Relaxed structures: Fm-3m LaTe(100) on Pm-3m MgPd(110)

2 cells of LaTe(100) on 3 of MgPd(110), with [011] along [1-10]; the film is strained by +3.1% and −2.8% in the plane and +0.1% along its normal. The learned potential PET-MAD placed the film on the substrate, for up to three pairs of terminations. DFT then relaxed up to 6 Å on each side of the interface, with the rest of the substrate held and the rest of the film rigid, and the same atoms of each slab alone.

The interface (8 La, 18 Mg, 18 Pd and 8 Te atoms), relaxed in r2SCAN+rVV10:
52
Lattice="0 4.4437 0 -9.4266 0 0 0 0 38.4" pbc="T T F"
Mg -6.285 2.223 7.198
Mg -3.143 2.223 7.198
Mg 0 2.223 7.198
Pd -7.855 0.001 7.427
Pd -4.713 0.001 7.427
Pd -1.571 0.001 7.427
Pd -7.855 2.221 9.488
Pd -4.713 2.221 9.488
Pd -1.571 2.221 9.488
Mg -6.284 4.442 9.524
Mg -3.142 4.442 9.524
Mg 0 4.442 9.524
Pd -7.855 0 11.707
Pd -4.713 0 11.707
Pd -1.571 0 11.707
Mg -6.284 2.222 11.707
Mg -3.142 2.222 11.707
Mg 0 2.222 11.707
Mg -6.27 0.002 13.926
Mg -3.156 0.002 13.927
Mg 0 0.002 13.921
Pd -7.845 2.224 13.904
Pd -4.713 2.224 13.934
Pd -1.581 2.224 13.905
Pd -7.813 0.004 16.099
Pd -1.614 0.004 16.101
Mg -9.425 2.226 16.094
Pd -4.712 0.004 16.175
Mg -6.295 2.225 16.151
Mg -3.131 2.225 16.151
Mg -9.425 0.005 18.245
Pd -7.926 2.227 18.288
Pd -4.713 2.227 18.309
Pd -1.5 2.227 18.289
Mg -6.314 0.005 18.503
Mg -3.112 0.005 18.51
La -0.024 2.228 21.029
La -4.734 2.228 21.117
Te -7.091 0.006 21.501
Te -2.379 0.006 21.509
Te -0.02 2.23 24.522
Te -4.734 2.23 24.559
La -7.089 0.008 24.695
La -2.378 0.008 24.699
Te -7.09 0.009 27.81
Te -2.377 0.009 27.81
La -4.734 2.23 27.948
La -0.021 2.23 27.948
La -7.088 0.012 30.885
La -2.374 0.012 30.885
Te -4.731 2.233 31.28
Te -0.017 2.233 31.28

The strained slab of Fm-3m LaTe(100) alone (8 La and 8 Te atoms), relaxed in r2SCAN+rVV10:
16
Lattice="0 4.4437 0 -9.4266 0 0 0 0 23.04" pbc="T T F"
Te -7.093 0.016 6.488
Te -2.38 0.016 6.488
La -4.736 2.239 6.935
La -0.022 2.239 6.935
La -7.093 0.015 9.83
La -2.38 0.015 9.83
Te -4.736 2.237 10.012
Te -0.023 2.237 10.012
Te -7.09 0.019 13.066
Te -2.377 0.019 13.066
La -4.734 2.24 13.203
La -0.021 2.24 13.203
La -7.088 0.021 16.141
La -2.374 0.021 16.141
Te -4.731 2.242 16.536
Te -0.018 2.242 16.536
